Relaxed surfaces of ZnTi2Pd4 (I4/mmm)

Miller indices refer to the conventional cell with roughly a = 3.1 Å, c = 20.9 Å. A slab's termination, or an adsorbate's site, needn't be the most stable one. Unless it was free, the lattice is the bulk crystal's, which may come from another functional.

A (001) slab (8 Pd, 4 Ti and 2 Zn atoms), relaxed in r2SCAN:
14
Lattice="3.2521 0 0 0 6.5042 0 0 0 24.6288" pbc="T T F"
Zn 0 0.008 7.481
Pd 1.626 4.923 8.749
Pd 1.626 1.584 8.762
Ti 0 0.001 10.247
Ti 0 3.253 10.188
Pd 1.626 1.649 11.537
Pd 1.626 4.855 11.513
Pd 0 3.275 13.116
Pd 0 6.481 13.091
Ti 1.626 1.625 14.382
Ti 1.626 4.877 14.441
Pd 0 0.042 15.867
Pd 0 3.207 15.88
Zn 1.626 1.618 17.148

A (001) slab with H added as an adsorbate (1 H, 16 Pd, 8 Ti and 4 Zn atoms), relaxed in r2SCAN with the first 14 atoms held:
29
Lattice="6.5042 0 0 0 6.5042 0 0 0 24.6288" pbc="T T F"
Zn 0 0.008 6.231
Zn 3.252 0.008 6.231
Pd 1.626 1.584 7.512
Pd 4.878 1.584 7.512
Pd 1.626 4.923 7.499
Pd 4.878 4.923 7.499
Ti 0 3.253 8.938
Ti 3.252 3.253 8.938
Ti 0 0.001 8.997
Ti 3.252 0.001 8.997
Pd 1.626 1.649 10.287
Pd 4.878 1.649 10.287
Pd 1.626 4.855 10.263
Pd 4.878 4.855 10.263
Pd 3.251 6.463 11.836
Pd 3.251 3.299 11.861
Pd 6.503 3.265 11.881
Pd 6.503 6.494 11.858
Ti 1.655 1.628 13.107
Ti 4.848 1.628 13.107
Ti 1.606 4.88 13.208
Ti 4.897 4.879 13.208
Pd 3.253 0.013 14.599
Pd 3.251 3.245 14.614
Pd 6.503 0.188 14.661
Pd 6.503 3.064 14.674
H 6.499 4.878 14.707
Zn 1.74 1.616 15.926
Zn 4.762 1.617 15.924

A (001) slab with H added as an adsorbate (1 H, 16 Pd, 8 Ti and 4 Zn atoms), relaxed in r2SCAN with the first 14 atoms held:
29
Lattice="6.5042 0 0 0 6.5042 0 0 0 24.6288" pbc="T T F"
Zn 0 0.008 6.231
Zn 3.252 0.008 6.231
Pd 1.626 1.584 7.512
Pd 4.878 1.584 7.512
Pd 1.626 4.923 7.499
Pd 4.878 4.923 7.499
Ti 0 3.253 8.938
Ti 3.252 3.253 8.938
Ti 0 0.001 8.997
Ti 3.252 0.001 8.997
Pd 1.626 1.649 10.287
Pd 4.878 1.649 10.287
Pd 1.626 4.855 10.263
Pd 4.878 4.855 10.263
Pd 0.011 3.272 11.864
Pd 3.241 3.272 11.864
Pd 3.258 6.485 11.856
Pd 6.498 6.485 11.856
Ti 4.878 1.642 13.096
Ti 1.626 1.621 13.162
Ti 1.626 4.895 13.174
Ti 4.878 4.856 13.169
Pd 3.35 0.03 14.644
Pd 6.406 0.03 14.644
Pd 0.066 3.179 14.623
Pd 3.186 3.179 14.623
H 4.878 5.488 15.069
Zn 1.626 1.534 15.881
Zn 4.878 1.723 15.899

A (001) slab with OH added as an adsorbate (1 H, 1 O, 16 Pd, 8 Ti and 4 Zn atoms), relaxed in r2SCAN with the first 14 atoms held:
30
Lattice="6.5042 0 0 0 6.5042 0 0 0 24.6288" pbc="T T F"
Zn 0 0.008 6.231
Zn 3.252 0.008 6.231
Pd 1.626 1.584 7.512
Pd 4.878 1.584 7.512
Pd 1.626 4.923 7.499
Pd 4.878 4.923 7.499
Ti 0 3.253 8.938
Ti 3.252 3.253 8.938
Ti 0 0.001 8.997
Ti 3.252 0.001 8.997
Pd 1.626 1.649 10.287
Pd 4.878 1.649 10.287
Pd 1.626 4.855 10.263
Pd 4.878 4.855 10.263
Pd 0 3.275 11.844
Pd 0 6.483 11.818
Pd 3.252 3.25 11.88
Pd 3.252 6.503 11.857
Ti 1.616 1.626 13.173
Ti 4.889 1.626 13.173
Ti 1.657 4.875 13.185
Ti 4.847 4.875 13.185
Pd 3.253 0.127 14.646
Pd 0 3.333 14.567
Pd 0.001 6.403 14.551
Pd 3.253 3.113 14.661
Zn 1.47 1.606 15.993
Zn 5.037 1.606 15.994
O 0.002 1.536 17.334
H 0.002 0.799 17.956
